Relaxed surfaces of GaSiAs (Cmc21)

Miller indices refer to the conventional cell with roughly a = 11.8 Å, b = 6.8 Å, c = 6.5 Å. A slab's termination, or an adsorbate's site, needn't be the most stable one. Unless it was free, the lattice is the bulk crystal's, which may come from another functional.

A (100) slab (8 As, 8 Ga and 8 Si atoms), relaxed in r2SCAN+rVV10:
24
Lattice="6.4834 0 0 0 6.8068 0 0 0 23.678" pbc="T T F"
As 0.751 1.25 6.807
As 3.993 5.557 6.807
Ga 3.06 0.901 7.421
Ga 6.302 5.906 7.421
Si 0.06 2.272 8.832
Si 3.301 4.535 8.832
Si 4.187 2.372 8.894
Si 0.945 4.434 8.894
As 0.814 1.152 10.799
Ga 3.283 1.19 10.802
Ga 0.042 5.617 10.802
As 4.055 5.654 10.799
Ga 0.042 2.214 12.876
As 4.055 2.251 12.879
As 0.814 4.556 12.879
Ga 3.283 4.593 12.876
Si 0.945 1.031 14.784
Si 3.301 1.132 14.846
Si 0.06 5.675 14.846
Si 4.187 5.776 14.784
Ga 6.302 2.503 16.257
Ga 3.06 4.304 16.257
As 3.993 2.153 16.871
As 0.751 4.653 16.871

A (110) slab (8 As, 8 Ga and 8 Si atoms), relaxed in r2SCAN+rVV10 with the first 8 atoms held:
24
Lattice="6.4834 0 0 0 6.805 0 0 0 23.8393" pbc="T T F"
Si 0.888 5.636 10.914
Si 3.247 5.651 10.939
As 4.015 1.087 10.975
Ga 6.479 1.051 10.969
As 4.015 4.562 12.898
Ga 6.479 4.575 12.864
As 0.773 2.243 12.977
Ga 3.238 2.23 13.011
As 3.911 1.319 6.745
As 0.736 5.556 6.941
Ga 6.137 0.853 7.456
Ga 3.045 6.028 7.529
Ga 3.273 2.303 8.922
As 0.789 2.351 8.997
Si 0.019 4.604 9.001
Si 4.137 4.551 9.059
As 0.779 5.741 14.905
Si 4.162 1.143 14.972
Si 0.038 1.191 14.987
Ga 3.243 5.726 14.954
Si 3.043 2.619 16.324
Ga 6.228 4.184 16.468
Si 0.899 2.168 16.932
As 3.934 4.618 17.064
